Relaxed structures: amorphous Sn38Ga26In20Zn16 oxide

A learned potential made each cell by melting and quenching, and DFT then relaxed it at 0 K.

A cell of the glass, with its volume free (Ga10In8O63Sn15Zn6), relaxed in r2SCAN+rVV10:
102
Lattice="10.8133 0 0 0 10.8133 0 0 0 10.8133" pbc="T T T"
Zn 4.454 3.157 0.03
O 5.714 0.733 0.068
Zn 3.547 5.968 0.206
O 2.914 10.099 0.326
O 0.076 0.555 0.351
Ga 1.972 0.89 0.42
In 7.339 2.124 0.462
O 0.056 5.904 0.545
Ga 6.488 5.259 0.613
O 8.328 5.571 0.603
Ga 6.682 10.043 0.645
O 9.256 2.974 0.768
O 2.703 7.551 1.069
Sn 0.661 7.751 1.222
O 9.88 9.07 1.312
O 3.476 4.274 1.355
O 7.943 0.28 1.531
Ga 1.794 3.52 1.46
O 5.709 8.753 1.466
Ga 9.531 4.564 1.728
O 2.038 1.753 2.046
Sn 3.669 9.146 2.023
Sn 9.849 0.189 2.127
O 6.377 2.822 2.286
O 5.89 5.659 2.314
O 0.476 4.187 2.548
O 4.339 0.077 2.853
Zn 4.712 4.112 3.096
O 0.395 7.319 3.107
Sn 6.316 7.485 3.145
O 1.935 9.657 3.053
O 8.197 7.875 3.27
O 9.418 1.781 3.368
O 4.312 7.844 3.364
O 8.878 4.296 3.469
Zn 1.261 5.778 3.729
Sn 7.601 2.705 3.811
O 10.166 10.135 3.869
In 2.626 0.919 3.958
O 3.079 5.136 3.996
Ga 10.459 3.282 4.175
Ga 5.386 10.747 4.351
O 4.018 2.731 4.482
Sn 0.731 8.769 4.546
O 6.353 9.259 4.554
O 1.131 2.181 4.839
In 8.424 9.32 4.834
O 6.525 1.3 4.902
O 6.462 3.831 5.011
O 5.976 6.635 5.072
In 3.806 6.819 5.055
O 0.448 4.762 5.182
O 1.726 7.201 5.422
O 4.063 0.351 5.622
In 2.47 3.828 5.59
O 1.435 10.405 5.634
O 9.986 8.251 5.741
O 9.535 2.939 5.933
O 8.762 0.33 6.128
Sn 5.183 2.293 6.189
In 10.718 1.029 6.303
Sn 6.767 5.291 6.333
O 4.069 8.491 6.325
Zn 5.904 8.294 6.456
O 8.608 5.864 6.627
Ga 2.933 9.888 6.666
O 3.511 5.574 6.797
Sn 10.144 4.597 6.903
O 3.328 2.527 7.086
O 7.59 8.872 7.053
O 5.72 3.933 7.438
Sn 1.846 6.602 7.466
Ga 9.345 7.953 7.457
O 1.309 4.444 7.594
O 5.959 0.826 7.74
O 1.774 8.591 7.688
O 6.001 6.586 7.762
Sn 7.905 10.755 7.92
O 10.671 6.51 7.977
O 0.614 1.798 8.177
O 9.771 9.786 8.155
Ga 4.68 5.395 8.427
O 2.957 10.661 8.367
Sn 2.239 2.963 8.712
O 9.515 4.152 8.827
Sn 4.692 0.278 9.241
O 2.938 6.766 9.211
O 8.63 7.458 9.241
O 8.393 1.246 9.405
O 3.582 4.294 9.435
Zn 6.4 7.802 9.363
O 4.76 9.065 9.415
Sn 2.681 8.778 9.495
In 10.137 2.293 9.797
Sn 9.598 5.867 9.811
O 7.414 9.566 9.813
O 3.335 1.704 10.067
In 9.658 9.467 10.127
O 0.762 8.466 10.175
O 5.414 6.263 10.277
O 1.206 3.075 10.533
O 6.239 3.676 10.504

A cell of the glass, with its volume free (Ga10In8O61Sn14Zn6), relaxed in r2SCAN+rVV10:
99
Lattice="10.7182 0 0 0 10.7182 0 0 0 10.7182" pbc="T T T"
O 1.564 0.006 0.226
Ga 7.774 1.906 0.173
O 8.876 8.571 0.159
O 5.024 5.134 0.361
O 3.458 7.531 0.461
O 9.096 0.464 0.592
O 10.085 5.493 0.567
Ga 7.399 9.754 0.614
O 8.321 3.588 0.718
O 3.186 2.692 0.816
O 7.443 6.397 0.998
O 5.928 8.55 1.076
O 6.704 0.693 1.189
Sn 4.958 1.653 1.162
O 0.347 3.009 1.167
O 2.248 5.041 1.346
Zn 4.106 9.151 1.386
Sn 6.535 4.579 1.566
In 1.635 7.01 1.636
O 3.792 0.238 1.935
O 0.04 9.814 2.095
Ga 1.843 10.693 2.097
In 9.663 4.174 2.285
Sn 1.988 3.275 2.437
Ga 9.25 0.207 2.49
O 2.416 8.901 2.53
O 7.928 9.529 2.523
O 5.807 2.965 2.56
Sn 6.876 7.643 2.688
O 5.707 6.009 2.992
O 0.124 6.805 3.09
O 1.416 1.426 3.17
O 9.06 1.99 3.155
O 7.911 4.631 3.216
Zn 10.229 8.541 3.748
O 0.459 4.082 3.77
O 2.735 6.501 3.863
Zn 7.266 2.591 3.95
O 3.195 3.652 3.966
Zn 4.326 5.275 4.128
O 8.353 7.554 4.096
Ga 2.607 8.326 4.225
O 5.897 8.719 4.16
O 9.702 10.389 4.399
In 10.53 1.772 4.601
O 6.661 0.851 4.681
Sn 0.918 5.904 4.735
In 7.724 9.727 4.825
In 8.072 5.675 5.059
O 1.115 8.158 5.345
O 3.379 9.593 5.322
O 8.005 3.642 5.613
Ga 5.026 8.631 5.735
O 4.565 4.725 6.016
O 9.967 6.064 5.953
Ga 5.509 0.908 6.072
O 1.061 2.232 6.14
In 2.898 3.386 6.092
O 1.618 5.093 6.441
O 6.817 6.669 6.409
O 3.979 7.383 6.528
O 9.248 1.355 6.727
O 4.172 1.885 6.751
O 8.18 9.197 6.898
O 5.583 9.94 6.881
Sn 2.34 8.891 6.993
O 6.733 1.516 7.451
Sn 8.039 3.202 7.527
Sn 5.148 5.93 7.493
Sn 0.28 1.141 7.649
O 1.882 0.022 7.736
Sn 0.181 5.848 7.776
Ga 7.702 7.608 7.799
O 1.274 7.538 8.044
Sn 8.156 0.111 8.123
O 6.39 4.273 8.133
O 9.682 4.189 8.269
In 5.223 2.523 8.631
O 9.132 6.79 8.705
O 3.419 8.955 8.726
O 6.125 7.31 8.787
Zn 5.14 9.764 8.846
O 10.053 10.333 8.759
O 3.278 3.21 8.872
O 3.664 6.042 8.966
O 8.491 1.973 9.158
O 0.701 2.189 9.253
O 1.209 5.05 9.411
O 6.983 9.971 9.472
In 2.56 1.241 9.639
Ga 2.485 7.588 9.559
O 4.538 0.74 9.807
Sn 10.494 3.792 10.13
Sn 3.201 4.593 10.326
O 6.044 2.787 10.563
Ga 8.959 6.76 10.608
Zn 5.373 6.98 10.569
O 0.87 7.954 10.622
Sn 10.541 9.724 10.685

A cell of the glass, with its volume free (Ga10In8O63Sn15Zn6), relaxed in r2SCAN+rVV10:
102
Lattice="10.8221 0 0 0 10.8221 0 0 0 10.8221" pbc="T T T"
O 1.656 2.683 0.127
O 8.103 5.75 0.055
O 5.302 10.239 0.151
Sn 8.97 3.806 0.311
Sn 1.177 9.403 0.328
O 5.494 7.465 0.435
O 4.15 1.799 0.474
In 3.417 3.923 0.611
O 10.726 4.779 0.648
O 5.431 4.609 0.861
O 8.057 8.759 0.907
Sn 8.894 10.786 0.897
O 9.666 1.974 1.128
O 1.797 0.245 1.258
Sn 3.78 10.742 1.337
O 3.097 8.84 1.394
Ga 8.304 7.021 1.5
O 2.858 5.964 1.585
O 7.246 0.871 1.679
In 0.71 6.431 1.72
In 0.991 2.038 2.019
Sn 4.283 7.338 2.005
O 0.386 8.55 2.029
O 7.972 3.734 2.093
O 2.89 3.227 2.525
O 6.917 6.499 2.541
O 9.793 10.761 2.652
O 9.558 6.816 2.846
Ga 8.876 2.271 2.904
Sn 6.312 4.58 2.885
O 4.605 0.471 3.037
O 10.526 3.103 3.353
O 4.793 5.9 3.435
O 5.055 8.602 3.417
In 6.755 10.821 3.512
Sn 9.914 8.987 3.597
In 3.032 4.969 3.655
O 1.215 5.851 3.725
O 1.926 1.154 3.782
O 5.375 3.122 3.865
O 7.905 9.003 3.962
Sn 3.715 1.999 4.051
Zn 6.632 7.521 4.165
O 7.99 1.554 4.323
O 7.457 4.8 4.632
Zn 9.099 5.946 4.58
Ga 0.461 3.519 4.979
O 2.349 3.615 5.133
O 10.644 7.885 5.131
Zn 1.136 0.372 5.297
Sn 4.298 9.097 5.253
O 10.13 10.31 5.268
O 5.73 10.521 5.256
O 3.455 7.221 5.493
O 2.44 9.703 5.624
In 1.393 6.623 5.653
Zn 9.088 1.1 5.799
O 10.517 5.066 5.76
O 4.035 1.69 6.05
O 0.045 2.054 5.974
Ga 6.729 3.933 6.105
O 5.909 7.625 6.127
O 4.971 4.571 6.266
O 8.555 6.787 6.487
Ga 10.632 9.081 6.637
O 6.922 2.225 6.901
Sn 5.579 0.666 7.059
In 3.302 3.408 7.065
Sn 4.446 6.373 7.109
O 2.537 5.464 7.203
Sn 7.465 8.255 7.305
O 4.457 9.762 7.302
Ga 9.564 5.461 7.364
O 1.139 7.91 7.445
O 8.112 4.339 7.459
O 7.221 10.235 7.489
O 0.849 10.531 7.468
Sn 2.565 9.459 7.821
O 9.258 1.189 7.856
Zn 0.39 1.597 7.851
O 9.341 8.842 7.953
O 1.898 2.622 8.387
Ga 8.25 2.719 8.353
O 3.483 7.636 8.501
O 0.074 5.478 8.614
O 4.83 1.504 8.734
O 5.237 5.331 8.671
Ga 8.966 10.439 8.761
Sn 1.78 6.542 8.911
O 6.834 7.738 9.144
O 9.893 3.199 9.399
Zn 2.876 1.43 9.683
O 2.459 10.238 9.689
Ga 0.794 3.913 9.799
O 2.426 4.926 9.872
O 7.384 2.96 10.016
O 7.658 10.712 10.044
Sn 6.19 5.883 10.234
O 10.28 10.285 10.326
In 6.066 1.403 10.533
O 1.049 7.515 10.509
Ga 6.554 8.977 10.559

A cell of the glass, with its volume free (Ga11In7O64Sn15Zn7), relaxed in r2SCAN+rVV10:
104
Lattice="10.8138 0 0 0 10.8138 0 0 0 10.8138" pbc="T T T"
O 7.83 8.928 0.086
Ga 0.616 1.381 0.17
In 9.264 4.247 0.285
O 10.361 7.484 0.33
Zn 5.926 9.158 0.313
O 10.475 10.606 0.34
O 5.445 1.904 0.423
O 7.848 5.982 0.52
Ga 5.683 3.844 0.817
O 2.367 6.008 0.764
Sn 8.526 10.644 0.828
O 7.5 3.338 0.934
O 5.078 5.691 0.864
O 4.47 8.285 1.215
O 0.209 4.553 1.337
Sn 2.362 4.083 1.376
Sn 8.536 7.611 1.444
O 1.619 8.734 1.61
O 1.473 2.187 1.656
O 3.604 0.506 1.857
In 0.654 6.589 1.911
O 6.631 10.491 1.872
Ga 5.369 1.012 2.095
O 8.942 1.204 2.208
O 4.199 3.544 2.19
O 9.285 9.278 2.398
Ga 7.869 2.627 2.587
O 6.82 7.816 2.609
Zn 3.48 9.236 2.556
In 5.21 6.538 2.779
O 6.357 4.736 3.136
O 9.183 6.493 3.073
O 9.043 3.848 3.229
O 1.898 4.829 3.249
Sn 2.191 1.173 3.298
O 6.255 2.042 3.377
Zn 0.138 3.698 3.384
Zn 0.763 9.148 3.379
Ga 6.597 9.414 3.505
Zn 9.386 0.088 3.728
O 3.6 7.43 3.764
O 0.277 1.558 3.902
O 0.733 7.238 3.934
O 4.931 9.882 3.944
Ga 7.975 5.188 3.994
O 2.323 10.15 3.978
Sn 4.939 3.507 4.17
Ga 2.323 6.273 4.416
O 3.283 2.276 4.517
In 9.309 7.829 4.73
O 7.88 9.497 4.802
O 10.517 9.804 4.864
O 4.626 5.287 5.067
O 7.411 6.601 5.134
O 0.422 3.667 5.336
Zn 3.708 9.238 5.338
O 8.615 1.187 5.36
O 7.751 3.851 5.491
Sn 10.589 1.828 5.893
O 5.373 2.472 5.925
Ga 7.147 2.12 6.032
Ga 5.841 6.277 6.107
O 2.17 5.854 6.196
O 2.116 8.51 6.403
O 1.455 0.915 6.538
Ga 8.425 10.114 6.532
In 3.494 1.56 6.628
O 9.796 5.739 6.719
O 9.514 8.504 6.721
O 4.768 7.704 6.826
In 0.613 9.818 6.853
O 4.064 10.372 6.944
Sn 0.82 4.589 7.044
Sn 8.362 4.385 7.299
O 9.791 0.402 7.463
O 10.129 3.096 7.537
O 2.509 3.453 7.512
O 6.901 10.414 7.476
O 6.55 5.364 7.56
Sn 2.583 7.154 7.736
O 7.635 2.445 7.868
Sn 5.364 9.298 8.041
Sn 9.862 7.189 8.287
O 0.853 6.137 8.461
O 4.516 1.949 8.562
O 7.995 7.497 8.657
O 0.189 8.837 8.749
Ga 9.233 1.691 8.777
Sn 3.959 3.871 8.852
O 3.641 5.843 8.864
O 8.735 4.944 9.18
Zn 6.344 1.36 9.259
Sn 6.897 6.069 9.512
O 5.527 7.658 9.549
O 2.67 8.228 9.55
O 5.766 4.264 9.74
O 5.175 10.379 9.751
O 8.058 0.856 9.979
O 1.849 0.236 10.125
O 10.268 2.513 10.157
In 3.699 1.021 10.422
O 2.932 3.214 10.458
Sn 0.945 9.106 10.573
Sn 3.859 6.973 10.65

A cell of the glass, with its volume free (Ga10In8O63Sn15Zn6), relaxed in r2SCAN+rVV10:
102
Lattice="10.7933 0 0 0 10.7933 0 0 0 10.7933" pbc="T T T"
Zn 3.773 10.345 0.124
O 7.628 0.594 0.236
O 2.641 8.726 0.327
O 9.917 2.287 0.54
O 8.651 6.6 0.53
O 2.424 3.235 0.584
O 6.552 3.152 0.622
Ga 6.304 5.85 0.749
Sn 4.543 3.185 0.841
O 4.53 5.224 0.835
Sn 0.823 9.447 0.99
O 10.606 4.988 1.284
In 3.602 7.035 1.394
O 9.662 10.086 1.381
O 5.769 7.515 1.476
Zn 6.342 0.017 1.711
O 0.295 7.642 1.812
Sn 9.031 1.32 1.929
O 4.566 10.287 1.894
Zn 1.428 4.15 1.973
O 7.072 5.213 2.284
Sn 9.044 5.495 2.394
O 1.691 10.63 2.382
O 2.402 5.668 2.59
O 7.271 1.358 2.911
O 4.738 3.015 2.866
O 7.356 9.571 3.009
O 8.99 3.463 3.141
Ga 6.66 7.832 3.069
O 2.958 8.13 3.061
O 1.152 2.963 3.405
In 6.824 3.41 3.373
Sn 1.276 6.968 3.518
O 8.442 7.225 3.546
In 9.402 9.262 3.501
O 10.011 0.64 3.555
Sn 3.479 9.984 3.566
Ga 1.067 1.135 3.654
O 10.4 5.653 4.045
O 2.913 1.041 4.192
O 0.474 8.721 4.275
O 5.655 7.34 4.521
O 5.201 10.097 4.652
In 6.975 0.329 4.827
Sn 4.029 2.592 4.759
In 10.477 3.568 4.758
O 7.111 4.883 4.951
O 3.854 4.593 5.133
O 5.952 2.266 5.165
O 0.494 1.631 5.524
Ga 5.505 5.683 5.512
O 1.719 6.663 5.497
In 8.794 6.224 5.575
O 3.058 9.163 5.566
O 8.665 9.944 5.56
Ga 4.9 8.578 5.826
O 8.304 1.68 5.975
Sn 1.205 8.518 6.183
Ga 2.53 5.242 6.288
O 9.248 4.288 6.393
O 1.16 3.997 6.549
O 9.936 7.816 6.518
Sn 9.836 0.631 6.629
O 3.483 2.016 6.667
O 4.663 6.897 6.757
In 7.133 3.122 6.899
Ga 1.608 2.201 7.019
O 6.276 9.337 6.982
O 0.732 10.352 7.007
O 5.697 4.538 7.096
O 7.634 6.788 7.325
Sn 8.211 8.753 7.256
O 10.633 2.007 8.002
O 2.951 5.504 8.069
O 1.435 8.182 8.137
Sn 9.983 4.019 8.215
O 9.29 10.216 8.301
O 6.223 1.757 8.418
Sn 5.025 5.732 8.49
Sn 4.26 1.562 8.646
O 2.324 2.25 8.821
O 8.247 3.253 8.812
Zn 5.561 9.007 8.805
Ga 0.348 9.588 8.754
O 4.157 10.333 8.937
O 9.779 5.944 8.968
Ga 8.075 6.653 9.315
Zn 2.759 7.747 9.341
O 7.573 8.502 9.339
O 4.398 3.833 9.456
O 4.622 7.418 9.529
O 0.524 3.998 9.644
Sn 2.459 4.396 9.671
O 6.642 5.605 9.737
Ga 7.221 2.192 9.997
O 1.037 10.691 10.135
In 0.748 1.921 10.216
O 10.499 8.478 10.192
O 1.927 6.205 10.493
Zn 8.616 9.694 10.484
O 4.387 1.42 10.704
Sn 10.691 6.498 10.764

A cell of the glass, with its volume free (Ga10In8O63Sn15Zn6), relaxed in r2SCAN+rVV10:
102
Lattice="10.8426 0 0 0 10.8426 0 0 0 10.8426" pbc="T T T"
Ga 3.348 3.829 0.151
Zn 9.882 9.997 0.235
Sn 8.051 1.473 0.301
O 10.34 3.775 0.542
Zn 9.475 5.709 0.546
O 3.612 9.471 0.617
Sn 5.791 5.559 0.789
O 5.015 3.747 1.148
O 9.739 0.924 1.166
Sn 0.521 2.178 1.156
O 6.805 9.351 1.355
O 4.157 1.01 1.525
O 7.739 5.663 1.465
Zn 5.13 8.434 1.518
O 2.256 3.301 1.594
Ga 1.508 7.196 1.789
O 1.244 0.41 1.894
O 10.693 6.412 1.923
O 9.434 9.184 1.94
O 7.245 1.979 2.116
Ga 5.412 2.224 2.167
Sn 3.012 10.374 2.388
O 5.535 6.565 2.57
O 2.796 6.186 2.737
O 1.551 8.871 2.705
O 10.811 2.736 3.036
Ga 7.699 9.541 2.978
In 10.645 4.756 3.053
Sn 10.766 10.039 3.14
O 4.221 8.843 3.197
Sn 7.455 6.171 3.426
In 2.947 4.026 3.463
O 4.847 3.056 3.748
O 6.336 10.642 3.811
Zn 7.519 1.379 3.963
O 8.885 10.748 4.038
O 8.977 5.198 4.132
O 7.675 8.02 4.096
O 3.395 0.206 4.21
Sn 4.127 7.019 4.175
O 0.415 0.341 4.79
Ga 0.429 2.193 4.77
O 2.194 2.636 4.822
O 0.874 5.291 4.778
O 10.45 8.682 4.762
Ga 4.93 9.982 4.769
O 6.282 5.711 4.957
O 3.814 5.18 5.061
O 7.221 2.75 5.192
Sn 5.599 3.891 5.525
O 2.654 7.625 5.538
O 5.293 8.228 5.477
Ga 3.259 1.315 5.739
O 10.022 3.116 5.676
Ga 0.998 8.255 5.887
Sn 9.655 10.212 5.926
In 9.992 5.267 6.046
Ga 7.064 7.861 6.01
In 2.175 5.685 6.401
O 4.436 10.769 6.42
O 4.232 2.773 6.564
O 8.41 6.663 6.595
O 7.901 9.477 6.683
In 8.472 2.561 6.889
O 0.438 6.885 7.09
O 0.524 9.609 7.081
O 2.022 1.481 7.259
O 9.735 0.795 7.351
O 6.551 4.23 7.39
O 1.069 4.132 7.492
O 6.864 1.599 7.76
Zn 4.195 9.528 7.77
O 9.191 4.394 7.91
O 3.615 5.196 7.861
O 6.099 7.139 7.906
Sn 2.847 3.23 8.029
Zn 7.242 10.65 8.121
Sn 7.653 5.844 8.266
Sn 0.755 0.356 8.383
O 3.269 8.09 8.666
Sn 4.508 6.559 9.026
In 10.702 7.596 9.028
Sn 6.289 2.988 9.084
O 5.641 9.91 9.109
Sn 10.768 3.844 9.304
O 2.649 10.677 9.277
O 4.253 2.712 9.445
O 8.522 7.375 9.465
O 0.181 1.776 9.713
O 6.39 5.006 9.749
O 0.289 9.588 9.679
O 8.234 2.958 9.843
O 1.939 3.627 9.817
O 10.489 5.739 9.778
O 8.3 10.556 9.976
Ga 2.365 8.99 10.114
In 7.133 8.776 10.203
In 4.447 0.41 10.322
O 6.143 1.549 10.571
O 3.879 5.608 10.716
O 5.611 7.39 10.677
O 1.465 7.579 10.818
